Relaxed crystal structures

Rb2NaNiF6 (I4/mmm), relaxed in r2SCAN+U:
{"group": "I4/mmm", "cell": {"a": 5.941, "c": 8.189}, "sites": [["Rb", "4d", 0, 0.5, 0.25], ["Na", "2a", 0, 0, 0], ["Ni", "2b", 0, 0, 0.5], ["F", "4e", 0, 0, 0.2813], ["F", "8h", 0.2702, 0.2702, 0]]}

NiPdF6 (R-3), relaxed in r2SCAN+U:
{"group": "R-3", "cell": {"a": 4.897, "c": 13.542}, "sites": [["Ni", "3a", 0, 0, 0], ["Pd", "3b", 0, 0, 0.5], ["F", "18f", 0.3218, -0.0192, 0.0843]]}

HeNiF3 (Fm-3m), relaxed in r2SCAN+U:
{"group": "Fm-3m", "cell": {"a": 7.486}, "sites": [["Ni", "4a", 0, 0, 0], ["Ni", "4b", 0.5, 0.5, 0.5], ["He", "8c", 0.25, 0.25, 0.25], ["F", "24e", 0.2595, 0, 0]]}

AgNi(HF2)F4 (P-1), relaxed in r2SCAN+U:
{"group": "P-1", "cell": {"a": 5.342, "b": 4.899, "c": 5.15, "alpha": 117.25, "beta": 110.22, "gamma": 89.86}, "sites": [["Ni", "1a", 0, 0, 0], ["Ag", "1e", 0.5, 0.5, 0], ["H", "1b", 0, 0, 0.5], ["F", "2i", 0.2658, -0.2469, -0.1372], ["F", "2i", 0.2422, 0.3909, 0.1424], ["F", "2i", 0.1657, 0.0594, 0.4332]]}

Cs2AgNiF6 (I4/mmm), relaxed in r2SCAN+U:
{"group": "I4/mmm", "cell": {"a": 5.935, "c": 9.303}, "sites": [["Cs", "4d", 0, 0.5, 0.25], ["Ag", "2a", 0, 0, 0], ["Ni", "2b", 0, 0, 0.5], ["F", "4e", 0, 0, 0.2915], ["F", "8h", 0.2554, 0.2554, 0]]}

Rb2NiPdF6 (I4/mmm), relaxed in r2SCAN+U:
{"group": "I4/mmm", "cell": {"a": 5.712, "c": 9.452}, "sites": [["Rb", "4d", 0, 0.5, 0.25], ["Pd", "2a", 0, 0, 0], ["Ni", "2b", 0, 0, 0.5], ["F", "4e", 0, 0, 0.2963], ["F", "8h", 0.2469, 0.2469, 0]]}

Rb2NiPtF6 (I4/mmm), relaxed in r2SCAN+U:
{"group": "I4/mmm", "cell": {"a": 5.698, "c": 10.013}, "sites": [["Rb", "4d", 0, 0.5, 0.25], ["Pt", "2a", 0, 0, 0], ["Ni", "2b", 0, 0, 0.5], ["F", "4e", 0, 0, 0.3087], ["F", "8h", 0.2461, 0.2461, 0]]}

Rb2NiPdF6 (I4/mmm), relaxed in HSE06:
{"group": "I4/mmm", "cell": {"a": 5.718, "c": 9.847}, "sites": [["Rb", "4d", 0, 0.5, 0.25], ["Pd", "2a", 0, 0, 0], ["Ni", "2b", 0, 0, 0.5], ["F", "4e", 0, 0, 0.3041], ["F", "8h", 0.2442, 0.2442, 0]]}
